Relaxed structures from a DFT study of interstitial O in amorphous In-Zn oxide (In:Zn = 2:1)

They can include metastable forms and reference structures, such as a clean host or a free molecule. Learned potentials proposed many of the starting structures, and made any amorphous part.

A periodic cell (In48O97Zn24), relaxed in r2SCAN:
169
Lattice="13.0532 0 0 0 13.0532 0 0 0 13.0532" pbc="T T T"
O 9.89 8.87 0.211
Zn 4.509 4.559 0.302
O 0.178 7.822 0.3
O 6.671 3.722 0.41
In 0.986 12.159 0.382
O 5.202 6.333 0.53
Zn 10.308 10.785 0.472
O 4.746 11.471 0.632
O 5.232 1.019 0.688
Zn 6.556 10.572 0.725
In 11.111 0.725 0.811
O 9.317 12.661 0.783
Zn 3.426 7.195 0.93
O 12.03 11.811 0.892
O 12.54 4.963 1
O 2.612 5.46 1.035
In 7.386 5.562 0.989
O 2.456 0.53 1.165
O 12.962 1.586 1.191
O 9.426 4.674 1.212
O 3.377 8.977 1.538
O 7.927 7.516 1.593
Zn 5.886 2.543 1.745
O 3.982 3.2 1.724
In 0.007 6.932 2.133
Zn 8.011 13.014 2.064
In 4.231 12.96 2.189
Zn 8.882 3.052 2.307
In 12.356 3.298 2.278
Zn 9.685 8.404 2.258
O 10.559 2.036 2.399
O 7.133 11.224 2.375
O 1.235 11.502 2.429
O 10.293 10.343 2.519
O 7.425 1.771 2.651
O 11.055 7.13 2.723
In 1.004 0.737 2.812
In 2.642 4.357 2.918
Zn 10.18 5.477 2.914
In 12.302 10.779 2.854
O 6.469 5.511 2.994
O 0.458 8.883 3.032
In 2.51 9.903 3.138
In 6.692 7.59 3.295
O 1.072 2.918 3.425
O 1.219 5.861 3.461
O 3.98 11.443 3.607
O 11.593 4.402 3.828
Zn 5.729 10.613 3.799
O 12.296 12.96 3.78
O 8.959 4.244 3.888
O 8.415 8.786 3.883
O 9.031 12.96 3.858
In 8.825 10.868 3.973
O 5.132 0.902 4.145
O 2.446 0.749 4.224
Zn 10.658 0.947 4.157
O 5.29 8.776 4.277
In 7.171 0.692 4.574
O 3.417 3.98 4.911
In 7.257 4.896 4.863
O 6.963 11.59 4.919
O 12.111 10.31 4.98
In 13.051 5.233 5.067
In 0.373 8.649 5.138
O 2.305 9.444 5.148
Zn 4.739 2.554 5.243
Zn 10.203 3.685 5.329
O 7.009 6.894 5.391
Zn 12.854 12.162 5.438
In 1.807 2.314 5.468
In 3.68 12.669 5.458
O 10.295 1.818 5.85
O 6.376 3.328 5.863
In 8.609 8.217 5.881
O 0.577 6.904 6.11
O 9.149 10.377 6.115
In 5.281 8 6.281
O 1.56 12.06 6.312
O 1.176 4.089 6.429
O 11.574 4.603 6.444
O 7.354 1.124 6.612
O 3.548 1.527 6.577
O 8.754 4.734 6.607
O 10.422 7.759 6.624
O 0.215 1.6 6.682
O 4.892 11.495 6.692
In 2.955 5.082 6.848
In 11.123 10.038 6.854
In 7.13 10.988 6.873
In 2.247 10.177 7.136
O 11.648 12.222 7.071
O 8.127 13.014 7.128
O 4.725 6.176 7.237
O 7.037 8.855 7.243
O 0.247 9.364 7.376
In 10.237 0.661 7.606
In 7.672 3.263 7.566
In 10.336 5.831 7.612
O 3.936 8.989 7.601
In 12.575 3.271 7.744
Zn 0.589 7.354 8.043
In 0.542 13.034 7.961
O 2.152 6.205 8.469
O 3.576 3.789 8.56
In 3.635 1.732 8.683
O 8.859 1.994 8.736
O 2.646 11.554 8.731
Zn 5.215 5.008 8.802
In 4.683 11.557 8.766
O 11.955 6.743 8.852
O 10.879 9.796 8.877
O 5.269 0.55 9.03
O 10.925 4.167 8.972
Zn 7.518 7.943 8.958
O 6.83 11.296 8.965
O 8.988 6.668 9.129
In 7.372 0.421 9.151
O 11.764 1.362 9.232
In 3.571 7.696 9.183
O 6.574 3.804 9.254
O 1.731 1.123 9.357
Zn 12.968 9.782 9.397
O 0.634 3.809 9.461
O 9.379 12.607 9.532
O 1.696 8.67 9.607
O 0.085 11.712 9.578
In 10.552 7.989 9.912
O 5.766 8.193 9.852
Zn 9.508 10.71 9.888
In 2.495 4.724 10.188
In 10.199 2.702 10.326
In 12.275 5.263 10.328
O 4.274 5.967 10.285
O 8.524 9.093 10.348
In 2.018 12.299 10.58
In 11.61 12.682 10.636
In 6.596 10.014 10.725
Zn 8.824 5.642 10.82
In 0.406 2.241 10.892
O 4.675 10.97 10.858
O 12.266 8.742 10.969
O 7.084 1.067 11.199
O 8.718 3.8 11.278
O 1.058 5.925 11.277
O 3.514 0.52 11.4
In 6.683 3.199 11.372
O 11.808 3.565 11.603
O 10.715 6.312 11.556
In 1.209 8.063 11.552
O 10.338 11.329 11.605
O 0.347 0.296 11.722
O 4.583 3.421 11.721
In 5.46 7.126 11.686
O 10.47 1.122 11.819
In 8.775 12.878 11.825
O 1.867 3.306 11.977
O 7.514 6.474 11.979
O 3.361 8.046 11.973
In 5.37 12.809 11.994
O 1.86 10.818 12.124
O 7.168 11.574 12.097
Zn 11.458 7.998 12.649
O 6.288 9.026 12.613
Zn 8.164 8.204 12.739
In 3.719 9.98 12.692
In 3.351 2.032 12.884
Zn 10.818 4.739 12.927
Zn 1.107 4.883 12.973

A periodic cell (In48O97Zn24), relaxed in HSE06:
169
Lattice="13.0532 0 0 0 13.0532 0 0 0 13.0532" pbc="T T T"
O 9.901 8.876 0.216
Zn 4.515 4.563 0.302
O 0.174 7.784 0.29
O 6.703 3.722 0.412
In 0.972 12.211 0.385
O 5.208 6.338 0.512
Zn 10.318 10.791 0.47
O 4.743 11.458 0.63
O 5.234 0.998 0.698
Zn 6.55 10.575 0.719
In 11.1 0.726 0.807
O 9.315 12.664 0.766
Zn 3.443 7.208 0.929
O 12.029 11.827 0.896
O 12.551 4.921 1.001
O 2.618 5.466 1.045
In 7.394 5.56 0.992
O 2.462 0.545 1.182
O 12.955 1.551 1.217
O 9.43 4.66 1.21
O 3.35 8.997 1.54
O 7.945 7.498 1.608
Zn 5.898 2.536 1.721
O 3.982 3.204 1.71
In 0.01 6.944 2.137
Zn 8.023 12.995 2.065
In 4.23 12.941 2.17
Zn 8.884 3.041 2.325
In 12.367 3.277 2.286
Zn 9.711 8.406 2.263
O 10.564 2.022 2.397
O 7.125 11.21 2.386
O 1.217 11.52 2.418
O 10.297 10.352 2.539
O 7.421 1.75 2.661
O 11.068 7.11 2.711
In 1.005 0.727 2.829
In 2.637 4.35 2.906
Zn 10.202 5.448 2.901
In 12.292 10.806 2.866
O 6.5 5.513 3.003
O 0.438 8.906 3.031
In 2.482 9.933 3.116
In 6.73 7.574 3.311
O 1.087 2.906 3.413
O 1.208 5.852 3.441
O 3.973 11.455 3.598
O 11.61 4.376 3.829
Zn 5.708 10.593 3.806
O 12.303 12.945 3.801
O 8.97 4.236 3.902
O 8.433 8.779 3.895
O 9.011 12.936 3.868
In 8.806 10.855 3.978
O 5.117 0.896 4.15
Zn 10.647 0.921 4.158
O 2.393 0.729 4.277
O 5.323 8.742 4.284
In 7.147 0.662 4.563
O 3.41 3.981 4.891
In 7.279 4.891 4.868
O 6.941 11.573 4.935
In 13.045 5.249 5.049
O 12.104 10.317 5.001
In 0.381 8.689 5.135
O 2.278 9.521 5.123
Zn 4.747 2.568 5.239
Zn 10.209 3.671 5.343
O 7.044 6.881 5.4
In 1.802 2.328 5.471
Zn 12.867 12.156 5.465
In 3.684 12.689 5.458
O 10.316 1.803 5.854
O 6.377 3.351 5.867
In 8.606 8.232 5.891
O 0.512 6.934 6.064
O 9.138 10.38 6.121
In 5.296 7.959 6.274
O 1.183 4.119 6.401
O 11.576 4.627 6.436
O 1.546 12.084 6.386
O 7.375 1.115 6.582
O 3.546 1.553 6.569
O 8.759 4.709 6.627
O 0.227 1.641 6.713
O 10.389 7.765 6.667
O 4.839 11.499 6.712
In 2.976 5.07 6.833
In 11.113 10.055 6.858
In 7.111 10.985 6.88
In 2.274 10.2 7.13
O 11.624 12.235 7.084
O 8.097 13.032 7.13
O 4.748 6.128 7.198
O 7.024 8.856 7.232
O 0.282 9.366 7.387
O 3.891 8.904 7.532
In 10.215 0.668 7.607
In 7.65 3.259 7.571
In 10.323 5.823 7.61
In 12.584 3.313 7.724
In 0.49 0.014 7.985
Zn 0.579 7.349 8.002
O 2.158 6.212 8.426
O 3.558 3.794 8.562
In 3.625 1.748 8.657
O 8.847 1.992 8.726
Zn 5.201 5.007 8.815
O 11.958 6.717 8.842
O 2.672 11.474 8.792
In 4.684 11.614 8.79
O 10.897 9.8 8.869
O 5.268 0.59 9.003
O 10.935 4.148 8.957
Zn 7.523 7.963 8.961
O 6.801 11.305 8.953
O 9.002 6.679 9.137
In 7.366 0.423 9.16
O 11.743 1.328 9.234
In 3.557 7.706 9.172
O 6.564 3.801 9.254
O 1.749 1.112 9.351
O 0.631 3.806 9.448
Zn 13.001 9.79 9.401
O 1.707 8.644 9.646
O 0.09 11.728 9.593
O 9.33 12.609 9.555
In 10.573 7.986 9.865
O 5.757 8.201 9.856
Zn 9.536 10.714 9.896
In 2.467 4.755 10.147
In 10.201 2.694 10.312
In 12.258 5.25 10.321
O 4.248 5.989 10.279
O 8.517 9.117 10.322
In 2.021 12.316 10.579
In 6.598 10.02 10.729
In 11.626 12.701 10.655
Zn 8.83 5.649 10.833
In 0.423 2.259 10.889
O 12.264 8.713 10.95
O 4.699 10.982 10.875
O 7.079 1.06 11.199
O 8.718 3.791 11.242
O 1.042 5.902 11.263
O 3.525 0.509 11.419
In 6.697 3.19 11.374
O 11.814 3.55 11.578
O 10.723 6.295 11.551
In 1.201 8.018 11.554
O 10.363 11.349 11.599
O 0.352 0.329 11.716
O 4.62 3.404 11.744
In 5.461 7.144 11.683
O 10.464 1.127 11.823
In 8.78 12.877 11.811
O 1.891 3.304 11.959
O 7.51 6.472 11.986
O 3.352 8.062 11.999
In 5.376 12.8 12.009
O 1.862 10.884 12.146
O 7.175 11.58 12.095
Zn 11.451 7.983 12.626
O 6.319 9.023 12.604
In 3.684 9.998 12.693
Zn 8.17 8.194 12.761
In 3.37 2.033 12.878
Zn 10.838 4.731 12.931
Zn 1.125 4.874 12.973

A periodic cell (In48O97Zn24, charge -1, net moment 1 μB), relaxed in r2SCAN:
169
Lattice="13.0532 0 0 0 13.0532 0 0 0 13.0532" pbc="T T T"
O 9.847 8.933 0.235
Zn 4.516 4.549 0.268
O 0.134 7.884 0.327
O 6.656 3.733 0.425
In 0.998 12.156 0.35
O 5.175 6.34 0.536
Zn 10.225 10.873 0.453
O 4.759 11.436 0.569
O 5.29 0.99 0.707
Zn 6.588 10.597 0.75
O 9.262 12.789 0.748
In 11.093 0.775 0.784
O 11.996 11.853 0.833
Zn 3.402 7.184 0.915
O 12.511 5.008 0.988
O 2.598 5.455 1.008
In 7.371 5.555 1.04
O 2.513 0.485 1.183
O 12.956 1.633 1.168
O 9.414 4.703 1.228
O 3.286 8.974 1.449
O 3.983 3.209 1.707
O 7.881 7.497 1.65
Zn 5.875 2.55 1.786
Zn 7.968 0.143 2.09
In 13.037 6.946 2.131
In 4.383 12.828 2.165
Zn 8.863 3.099 2.342
In 12.339 3.342 2.261
Zn 9.649 8.464 2.272
O 7.128 11.44 2.304
O 10.541 2.079 2.379
O 1.16 11.533 2.401
O 10.211 10.424 2.506
O 11.033 7.199 2.719
In 1.015 0.776 2.758
O 7.397 1.891 2.765
In 12.223 10.844 2.839
In 2.661 4.39 2.909
Zn 10.182 5.539 2.902
O 6.414 5.477 3.049
O 0.396 8.917 3.008
In 2.419 9.919 3.055
O 1.065 3 3.4
In 6.636 7.572 3.37
O 1.251 5.926 3.458
O 3.868 11.44 3.603
O 12.264 13.028 3.736
O 11.609 4.468 3.809
In 8.576 10.911 3.839
O 8.993 4.329 3.897
O 8.343 8.813 3.86
O 8.918 12.994 3.939
Zn 10.591 0.949 4.094
O 2.394 0.876 4.21
O 5.197 0.841 4.312
O 5.186 8.606 4.476
Zn 5.219 10.519 4.679
In 7.231 0.789 4.916
O 3.484 4 4.899
In 7.266 4.816 4.888
O 12.152 10.401 4.957
In 0.011 5.289 5.052
In 0.339 8.683 5.116
O 2.274 9.442 5.077
O 6.847 11.449 5.061
Zn 4.794 2.578 5.252
Zn 10.207 3.717 5.325
O 7.108 6.835 5.402
Zn 12.802 12.278 5.425
In 1.78 2.412 5.462
In 3.547 12.824 5.456
O 10.126 1.841 5.748
O 6.683 2.948 5.756
In 8.682 8.216 5.819
O 9.28 10.389 6.012
O 0.501 6.958 6.12
O 1.207 4.185 6.433
O 11.572 4.632 6.419
O 1.459 12.192 6.353
In 5.394 7.859 6.453
O 4.365 11.237 6.459
O 3.53 1.65 6.578
O 0.145 1.716 6.64
O 8.742 4.774 6.643
O 10.492 7.773 6.562
In 11.203 10.091 6.836
O 7.858 0.166 6.938
In 3.027 5.076 6.888
In 2.293 10.268 6.995
In 7.539 11.039 6.956
O 11.546 12.332 7.057
O 4.918 5.945 7.158
O 7.165 8.845 7.231
O 0.275 9.434 7.333
In 9.964 0.628 7.459
In 10.383 5.892 7.601
O 4.022 8.96 7.736
In 7.654 3.448 7.751
In 12.586 3.36 7.755
In 0.415 0.124 7.98
Zn 0.628 7.404 8.05
O 2.25 6.289 8.442
O 3.594 3.832 8.628
In 4.675 11.156 8.616
In 3.792 1.755 8.688
O 8.93 2.076 8.681
O 6.055 2.427 8.724
O 10.887 9.818 8.843
O 2.65 11.326 8.781
O 5.079 0.169 8.908
Zn 5.215 5.032 8.923
O 11.981 6.796 8.868
O 6.792 11.185 8.884
In 7.18 0.522 8.998
O 10.95 4.224 8.969
Zn 7.576 7.965 8.954
O 9.037 6.69 9.122
O 1.816 1.129 9.304
O 11.925 1.409 9.344
In 3.509 7.798 9.397
Zn 12.977 9.829 9.376
O 9.175 12.631 9.408
O 0.655 3.885 9.455
O 6.937 4.508 9.539
O 0.085 11.757 9.546
O 1.559 8.629 9.623
Zn 9.524 10.777 9.82
O 5.834 8.171 9.875
In 10.554 8.024 9.951
In 2.486 4.766 10.208
In 10.266 2.707 10.29
O 8.577 9.129 10.319
In 12.268 5.316 10.36
O 4.253 5.992 10.359
In 2.081 12.315 10.501
Zn 8.634 5.548 10.668
In 6.656 10.008 10.745
In 11.687 12.704 10.698
In 0.45 2.253 10.834
O 4.704 10.89 10.831
O 12.208 8.848 11.015
O 7.031 1.069 11.131
O 1.055 5.967 11.303
O 3.543 0.52 11.406
In 6.723 3.193 11.4
O 8.809 3.759 11.362
O 10.297 11.401 11.547
O 11.836 3.596 11.604
O 10.726 6.362 11.575
In 1.13 8.119 11.591
O 0.431 0.311 11.719
O 4.62 3.385 11.713
In 5.517 7.123 11.704
In 8.742 12.946 11.744
O 10.484 1.135 11.774
O 3.355 8.081 11.822
In 5.382 12.778 11.943
O 1.891 3.309 11.972
O 7.545 6.455 12.012
O 1.856 10.822 12.073
O 7.188 11.585 12.07
O 6.33 9.029 12.643
In 3.72 9.979 12.616
Zn 11.404 8.022 12.675
Zn 8.164 8.174 12.796
In 3.372 2.004 12.907
Zn 10.727 4.746 12.864
Zn 1.074 4.859 12.966

A periodic cell (In48O97Zn24, charge -1, net moment 1 μB), relaxed in HSE06:
169
Lattice="13.0532 0 0 0 13.0532 0 0 0 13.0532" pbc="T T T"
In 3.369 1.959 0.025
O 9.95 8.92 0.193
Zn 4.5 4.598 0.345
O 0.235 7.819 0.313
O 6.609 3.781 0.364
Zn 10.227 10.878 0.405
O 4.777 11.452 0.439
In 1.02 12.236 0.402
O 5.229 6.381 0.539
Zn 6.604 10.669 0.623
O 5.333 1.005 0.688
O 9.213 12.801 0.676
In 11.068 0.762 0.765
O 11.975 11.867 0.812
In 7.364 5.598 1.009
Zn 3.462 7.261 0.963
O 12.618 5.01 1.096
O 2.673 5.502 1.089
O 12.97 1.534 1.237
O 9.392 4.741 1.199
O 2.58 0.446 1.338
O 3.322 9.068 1.52
O 7.914 7.524 1.626
Zn 5.904 2.569 1.765
O 4.008 3.23 1.756
Zn 7.961 0.2 2.037
In 0.01 6.945 2.141
In 4.686 12.675 2.122
In 12.411 3.295 2.229
Zn 9.685 8.466 2.248
O 6.902 11.596 2.239
O 10.547 2.067 2.328
Zn 8.921 3.162 2.329
O 1.068 11.567 2.431
O 10.123 10.464 2.484
O 7.453 1.969 2.741
O 11.068 7.202 2.734
In 1.059 0.741 2.836
Zn 10.275 5.51 2.851
O 0.342 8.977 2.945
In 12.126 10.91 2.858
In 2.676 4.42 2.964
O 6.483 5.484 3.026
In 2.346 10.001 3.029
In 6.66 7.565 3.339
O 1.143 2.962 3.431
O 1.266 5.938 3.5
O 3.877 11.478 3.598
O 11.628 4.346 3.79
O 8.345 8.814 3.83
In 8.402 10.905 3.777
O 12.205 13.016 3.789
O 9.06 4.37 3.901
O 8.822 12.938 3.868
Zn 10.516 0.894 4.012
O 5.334 0.909 4.322
O 5.125 8.459 4.447
O 2.134 0.682 4.504
Zn 5.027 10.357 4.724
In 7.443 1.114 4.912
O 3.501 4.048 4.939
In 7.353 4.862 4.875
In 13.035 5.219 5.005
In 0.277 8.713 5.013
O 2.203 9.482 5.04
O 12.101 10.408 4.991
O 6.723 11.125 5.046
Zn 4.844 2.659 5.262
In 3.776 12.925 5.346
Zn 10.189 3.665 5.353
O 7.158 6.846 5.37
In 1.756 2.397 5.539
Zn 12.75 12.295 5.493
O 9.721 1.782 5.583
O 6.716 3.045 5.677
In 8.699 8.257 5.791
O 0.063 6.993 5.942
O 9.268 10.4 6.017
O 1.225 4.228 6.438
O 11.555 4.562 6.418
In 5.471 7.807 6.42
O 3.577 1.693 6.534
O 4.186 11.326 6.52
O 1.251 12.14 6.596
O 0.084 1.798 6.716
O 8.722 4.743 6.715
O 10.42 7.796 6.673
O 7.763 0.103 6.871
In 3.072 5.052 6.929
In 11.163 10.078 6.864
In 2.215 10.317 6.943
In 7.491 10.991 6.907
O 11.413 12.391 7.107
O 4.942 5.972 7.249
O 7.197 8.793 7.222
In 9.798 0.6 7.399
O 0.278 9.363 7.384
In 10.395 5.861 7.598
O 4.129 8.995 7.629
In 7.605 3.423 7.82
In 12.702 3.473 7.826
Zn 0.506 7.365 7.796
In 0.288 0.21 8.071
O 2.225 6.541 8.099
O 6.049 2.2 8.363
In 3.911 1.718 8.605
O 9.052 2.132 8.621
In 4.601 11.024 8.648
O 3.63 3.829 8.681
O 6.703 11.136 8.801
In 6.991 0.43 8.939
O 12.037 6.753 8.854
Zn 7.632 7.974 8.942
O 10.914 9.825 8.88
O 11.088 4.249 9.004
Zn 5.253 5.026 8.971
O 2.54 10.896 8.995
O 9.094 6.692 9.123
In 3.611 7.704 9.158
O 4.885 13.049 9.249
O 1.92 1.04 9.257
Zn 13.024 9.854 9.366
O 8.971 12.636 9.413
O 12.015 1.408 9.48
O 0.813 3.868 9.552
O 6.943 4.493 9.636
O 0.08 11.777 9.609
O 1.892 8.858 9.715
Zn 9.52 10.804 9.796
In 10.627 7.991 9.922
O 5.853 8.142 9.854
In 10.322 2.719 10.244
O 4.212 6.043 10.331
O 8.596 9.142 10.297
In 12.403 5.335 10.402
In 2.745 4.483 10.534
In 2.07 12.344 10.515
Zn 8.478 5.534 10.555
In 6.67 10.001 10.702
O 4.691 10.772 10.835
In 11.733 12.713 10.799
In 0.436 2.283 10.93
O 12.404 8.75 10.926
O 6.974 1.161 11.078
O 1.23 5.927 11.297
In 6.707 3.233 11.401
O 8.917 3.81 11.377
O 10.281 11.445 11.508
O 3.429 0.501 11.586
O 11.859 3.622 11.619
O 10.86 6.404 11.554
In 1.268 8.052 11.605
O 4.492 3.497 11.701
In 5.512 7.18 11.708
In 8.706 13.011 11.659
O 0.443 0.349 11.771
O 10.468 1.163 11.772
In 5.316 12.792 11.778
O 7.149 11.659 11.944
O 7.547 6.465 11.995
O 3.384 8.04 12.04
O 1.84 10.897 12.122
O 1.858 3.248 12.162
Zn 10.44 4.685 12.631
Zn 11.519 8 12.644
O 6.454 9.048 12.604
In 3.663 10.007 12.618
Zn 8.249 8.166 12.75
Zn 1.121 4.937 13.044

A periodic cell (In48O97Zn24, charge -1, net moment 1 μB), relaxed in HSE06:
169
Lattice="13.0532 0 0 0 13.0532 0 0 0 13.0532" pbc="T T T"
O 9.853 8.945 0.244
Zn 4.528 4.551 0.284
O 0.126 7.842 0.312
In 0.981 12.183 0.35
O 6.691 3.74 0.447
O 5.18 6.346 0.509
Zn 10.221 10.89 0.457
O 4.757 11.418 0.535
O 5.278 0.963 0.708
Zn 6.585 10.608 0.718
O 9.255 12.796 0.723
In 11.079 0.78 0.777
O 11.989 11.871 0.84
Zn 3.416 7.201 0.89
O 12.534 4.968 1.004
O 2.602 5.465 1.031
In 7.379 5.567 1.054
O 2.5 0.496 1.187
O 12.943 1.609 1.199
O 9.421 4.702 1.221
O 3.261 8.995 1.444
O 3.98 3.208 1.7
O 7.888 7.501 1.674
Zn 5.881 2.528 1.764
Zn 7.971 0.117 2.089
In 13.047 6.958 2.134
In 4.337 12.784 2.097
Zn 8.86 3.096 2.344
In 12.354 3.319 2.282
Zn 9.676 8.469 2.284
O 7.158 11.402 2.289
O 10.542 2.071 2.372
O 1.145 11.542 2.389
O 10.219 10.432 2.528
O 11.051 7.182 2.707
In 1.012 0.763 2.771
O 7.399 1.869 2.759
In 2.658 4.386 2.909
Zn 10.208 5.516 2.888
In 12.215 10.869 2.855
O 0.387 8.934 3.01
In 2.401 9.937 3.039
O 6.44 5.5 3.055
O 1.085 2.987 3.396
O 1.236 5.917 3.447
In 6.665 7.575 3.397
O 3.867 11.457 3.579
O 11.626 4.444 3.818
In 8.562 10.897 3.845
O 12.264 13.018 3.754
O 9.006 4.327 3.896
O 8.371 8.803 3.885
O 8.898 12.974 3.952
Zn 10.574 0.934 4.084
O 2.34 0.848 4.255
O 5.206 0.854 4.375
O 5.21 8.596 4.492
Zn 5.19 10.514 4.682
In 7.229 0.794 4.91
O 3.482 4.007 4.893
In 7.293 4.827 4.878
In 0.006 5.306 5.045
O 12.147 10.406 4.974
In 0.351 8.716 5.113
O 2.265 9.494 5.062
O 6.838 11.414 5.065
Zn 4.811 2.602 5.277
Zn 10.22 3.715 5.329
O 7.123 6.828 5.414
In 1.773 2.415 5.468
Zn 12.802 12.284 5.452
In 3.575 12.854 5.451
O 10.116 1.834 5.738
O 6.709 2.978 5.733
In 8.678 8.222 5.842
O 9.273 10.392 6.039
O 0.459 6.986 6.087
O 1.211 4.202 6.405
O 11.577 4.655 6.42
O 1.436 12.212 6.409
In 5.399 7.852 6.459
O 4.328 11.259 6.464
O 3.518 1.668 6.577
O 8.761 4.784 6.646
O 10.461 7.782 6.617
O 0.151 1.745 6.672
In 11.199 10.105 6.842
O 7.832 0.163 6.931
In 3.032 5.061 6.88
In 2.291 10.3 6.991
In 7.522 11.03 6.953
O 11.518 12.352 7.075
O 4.898 5.95 7.154
O 7.162 8.826 7.236
O 0.29 9.439 7.335
In 9.922 0.62 7.432
In 10.378 5.888 7.611
In 7.696 3.441 7.727
In 12.6 3.398 7.742
O 4.014 8.944 7.715
In 0.384 0.15 8.004
Zn 0.621 7.404 8.024
O 2.245 6.28 8.414
O 6.062 2.427 8.6
O 3.572 3.817 8.628
In 4.655 11.174 8.628
In 3.785 1.745 8.67
O 8.956 2.072 8.66
O 10.911 9.845 8.842
O 2.642 11.265 8.822
O 5.053 0.166 8.943
Zn 5.188 5.022 8.915
O 11.986 6.779 8.87
O 6.754 11.164 8.855
In 7.145 0.523 8.991
O 10.967 4.212 8.961
Zn 7.591 7.955 8.965
O 9.062 6.684 9.155
O 1.826 1.121 9.306
O 11.948 1.401 9.39
O 0.654 3.887 9.444
In 3.501 7.791 9.364
Zn 13.013 9.845 9.38
O 9.1 12.633 9.415
O 6.866 4.378 9.503
O 1.562 8.595 9.637
O 0.086 11.774 9.564
Zn 9.537 10.793 9.821
In 10.575 8.045 9.896
O 5.838 8.159 9.878
In 2.467 4.782 10.177
In 10.275 2.702 10.279
O 4.231 6.006 10.346
O 8.584 9.148 10.292
In 12.261 5.302 10.353
In 2.08 12.327 10.498
In 6.656 10.006 10.727
In 11.71 12.723 10.73
In 0.461 2.262 10.824
Zn 8.8 5.611 10.805
O 4.71 10.874 10.835
O 12.208 8.817 11
O 7.021 1.089 11.116
O 8.816 3.756 11.325
O 1.042 5.939 11.296
O 3.534 0.503 11.436
In 6.753 3.209 11.425
O 10.311 11.43 11.536
O 11.848 3.591 11.589
O 10.719 6.337 11.574
In 1.121 8.067 11.582
O 0.435 0.336 11.729
O 4.66 3.371 11.748
In 5.528 7.127 11.691
In 8.737 12.957 11.717
O 10.472 1.145 11.777
O 3.333 8.078 11.847
In 5.378 12.774 11.914
O 1.91 3.304 11.952
O 7.549 6.455 12.036
O 7.181 11.601 12.035
O 1.854 10.87 12.083
O 6.354 9.028 12.618
In 3.686 9.985 12.596
Zn 11.395 8.026 12.657
Zn 8.16 8.18 12.829
In 3.386 2.008 12.899
Zn 10.792 4.731 12.901
Zn 1.101 4.846 12.971
